Relaxed structures from a DFT study of a free-standing (011) film of 6 cation layers cut from polar orthorhombic (Pca21) ZrO2; polar axis c, with 1 × (F⁻ added on the positive face and O replaced by F on the negative face) per 38 Å² cell

They can include metastable forms, forms that only their symmetry keeps from distorting, and reference structures, such as a clean host or a free molecule. Many lattices were held, and may come from another functional. Learned potentials proposed many of the starting structures, and made any amorphous part.

A film (2 F, 23 O and 12 Zr atoms), relaxed in r2SCAN+rVV10:
37
Lattice="5.2732 0 0 0 7.1749 0 0 0 25.4" pbc="T T F"
F 5.217 6.772 6.984
O 4.037 1.752 8.698
Zr 0.11 0.16 8.803
O 1.323 1.833 8.773
O 3.57 4.478 9.198
O 0.885 5.306 9.175
Zr 0.009 3.427 9.257
Zr 2.765 1.681 10.316
O 3.976 6.996 10.36
Zr 2.468 5.401 10.534
O 1.329 0.148 10.678
O 1.637 3.405 10.946
O 4.458 2.742 11.017
O 3.889 5.181 12.222
Zr 5.073 7.093 12.286
O 3.247 0.953 12.548
O 1.256 5.478 12.495
Zr 0.165 3.643 12.558
O 0.665 1.585 13.091
O 4.001 3.36 14.046
Zr 2.809 5.319 14.076
Zr 2.437 1.692 14.213
O 1.396 3.662 14.342
O 4.578 6.464 14.36
O 1.914 6.926 14.918
O 3.813 1.588 15.859
Zr 5.085 3.413 15.869
O 1.179 1.829 16.141
O 3.363 4.668 16.079
Zr 0.051 7.124 16.226
O 0.67 5.108 16.628
Zr 2.677 1.6 17.623
Zr 2.407 5.307 17.685
O 3.88 6.91 17.703
F 4.641 2.722 17.849
O 1.408 0.019 17.954
O 2.249 3.438 18.416

A film (2 F, 23 O and 12 Zr atoms), relaxed in r2SCAN+rVV10:
37
Lattice="5.2732 0 0 0 7.1749 0 0 0 26.7" pbc="T T F"
F 5.228 6.784 7.017
O 4.048 1.755 8.745
Zr 0.12 0.174 8.834
O 1.332 1.851 8.809
O 0.874 5.312 9.223
Zr 0.018 3.426 9.328
O 3.555 4.432 9.267
Zr 2.773 1.702 10.359
O 3.972 6.992 10.392
Zr 2.462 5.405 10.577
O 1.34 0.167 10.703
O 1.628 3.409 11.005
O 4.482 2.706 11.092
O 3.892 5.133 12.245
Zr 5.084 7.113 12.288
O 1.275 5.492 12.514
O 3.238 0.963 12.609
Zr 0.184 3.646 12.642
O 0.673 1.592 13.138
Zr 2.853 5.318 14.091
O 4.01 3.357 14.208
O 4.652 6.464 14.245
Zr 2.406 1.69 14.263
O 1.468 3.658 14.349
O 1.882 6.905 14.969
O 3.936 1.345 15.866
Zr 4.983 3.312 16.061
O 3.763 5.129 16.082
Zr 0.067 6.72 16.211
O 1.232 1.888 16.317
O 0.959 4.801 16.771
Zr 2.812 1.331 17.542
O 3.675 3.183 17.741
Zr 2.651 5.277 17.877
O 4.023 6.9 17.925
O 1.476 6.994 17.871
F 2.373 4.665 19.683

A film (24 O and 12 Zr atoms), relaxed in r2SCAN+rVV10:
36
Lattice="5.2732 0 0 0 7.1749 0 0 0 23.4" pbc="T T F"
O 2.055 1.573 7.022
O 2.055 5.16 7.022
O 4.873 1.573 7.083
O 4.874 5.16 7.083
Zr 0.907 3.367 7.426
Zr 0.907 6.954 7.426
Zr 3.483 1.573 8.544
Zr 3.483 5.16 8.544
O 2.345 3.367 8.833
O 2.345 6.954 8.833
O 4.878 3.366 8.976
O 4.878 6.953 8.976
O 3.815 1.573 10.706
O 3.815 5.161 10.706
O 1.068 1.572 10.837
O 1.067 5.16 10.838
Zr 0.02 3.366 11.087
Zr 0.02 6.953 11.087
Zr 2.557 1.572 12.313
Zr 2.557 5.16 12.314
O 1.511 3.366 12.562
O 1.511 6.954 12.562
O 4.037 3.366 12.694
O 4.037 6.954 12.694
O 2.974 1.573 14.424
O 2.974 5.161 14.424
O 0.235 1.573 14.567
O 0.235 5.161 14.567
Zr 4.369 3.367 14.856
Zr 4.369 6.955 14.856
Zr 1.672 1.573 15.974
Zr 1.672 5.161 15.974
O 2.979 3.367 16.317
O 2.979 6.955 16.317
O 0.524 3.367 16.378
O 0.524 6.954 16.378

A film (24 O and 12 Zr atoms), relaxed in r2SCAN+rVV10:
36
Lattice="5.2732 0 0 0 7.1749 0 0 0 23.4" pbc="T T F"
O 2.128 1.636 7.018
O 2.128 5.224 7.018
O 4.947 1.636 7.079
O 4.947 5.224 7.079
Zr 0.979 3.43 7.424
Zr 0.979 7.017 7.424
Zr 3.555 1.636 8.54
Zr 3.555 5.223 8.54
O 2.417 3.43 8.829
O 2.417 7.018 8.829
O 4.951 3.43 8.974
O 4.951 7.017 8.974
O 3.881 1.636 10.705
O 3.881 5.224 10.705
O 1.133 1.636 10.838
O 1.133 5.223 10.838
Zr 0.085 3.43 11.088
Zr 0.085 7.017 11.088
Zr 2.622 1.636 12.313
Zr 2.622 5.223 12.313
O 1.573 3.43 12.563
O 1.573 7.017 12.563
O 4.098 3.429 12.695
O 4.098 7.017 12.695
O 3.029 1.636 14.426
O 3.029 5.223 14.426
O 0.289 1.635 14.572
O 0.289 5.223 14.572
Zr 4.425 3.429 14.861
Zr 4.425 7.017 14.861
Zr 1.728 1.635 15.977
Zr 1.728 5.223 15.977
O 3.035 3.429 16.322
O 3.035 7.017 16.322
O 0.581 3.429 16.382
O 0.581 7.016 16.382
